Relaxed point defects in FeRhTi2 (Fm-3m)

Each is one defect in a periodic cell, named by the atoms that it adds and removes. Nearby atoms may have rearranged, and its site needn't be the most stable one. Unless it was free, the lattice is the bulk crystal's, which may come from another functional.

One Fe vacancy (Fe15Rh16Ti32, net moment 11.4 μB), relaxed in r2SCAN:
63
Lattice="-6.0939 6.0939 -6.0939 6.0939 6.0939 -6.0939 6.0939 -6.0939 -6.0939" pbc="T T T"
Ti 4.569 4.569 -13.711
Fe 3.038 3.038 -12.188
Rh 6.094 3.047 -12.188
Rh 3.047 6.094 -12.188
Ti 1.503 1.503 -10.684
Ti 4.571 1.525 -10.663
Ti 7.617 1.525 -10.663
Ti 1.525 4.571 -10.663
Ti 4.569 4.569 -10.664
Ti 1.525 7.617 -10.663
Rh 0 0 -9.124
Fe 3.038 0 -9.15
Rh 6.094 0 -9.141
Fe 9.15 0 -9.15
Fe 0 3.038 -9.15
Rh 3.047 3.047 -9.141
Fe 6.094 3.056 -9.132
Rh 0 6.094 -9.141
Fe 3.056 6.094 -9.132
Fe 0 9.15 -9.15
Ti 1.525 -1.525 -7.617
Ti 4.569 -1.523 -7.619
Ti 7.619 -1.523 -7.619
Ti -1.525 1.525 -7.617
Ti 1.525 1.525 -7.617
Ti 4.569 1.523 -7.619
Ti 7.619 1.523 -7.619
Ti -1.523 4.569 -7.619
Ti 1.523 4.569 -7.619
Ti 4.591 4.591 -7.597
Ti -1.523 7.619 -7.619
Ti 1.523 7.619 -7.619
Fe 3.056 -3.056 -6.094
Rh 6.094 -3.03 -6.094
Fe 0 0 -6.094
Rh 3.047 0 -6.094
Fe 6.094 0 -6.094
Rh 0 3.047 -6.094
Rh 6.094 3.03 -6.094
Fe -3.056 3.056 -6.094
Fe 3.056 3.056 -6.094
Rh -3.03 6.094 -6.094
Fe 0 6.094 -6.094
Rh 3.03 6.094 -6.094
Ti 4.591 -4.591 -4.591
Ti 1.525 -1.525 -4.571
Ti 4.569 -1.523 -4.569
Ti -1.525 1.525 -4.571
Ti 1.525 1.525 -4.571
Ti 4.569 1.523 -4.569
Ti -4.591 4.591 -4.591
Ti -1.523 4.569 -4.569
Ti 1.523 4.569 -4.569
Ti 4.591 4.591 -4.591
Rh 0 0 -3.064
Rh 3.047 -3.047 -3.047
Fe 3.038 0 -3.038
Rh -3.047 3.047 -3.047
Fe 0 3.038 -3.038
Rh 3.047 3.047 -3.047
Ti 1.503 -1.503 -1.503
Ti -1.503 1.503 -1.503
Ti 1.503 1.503 -1.503
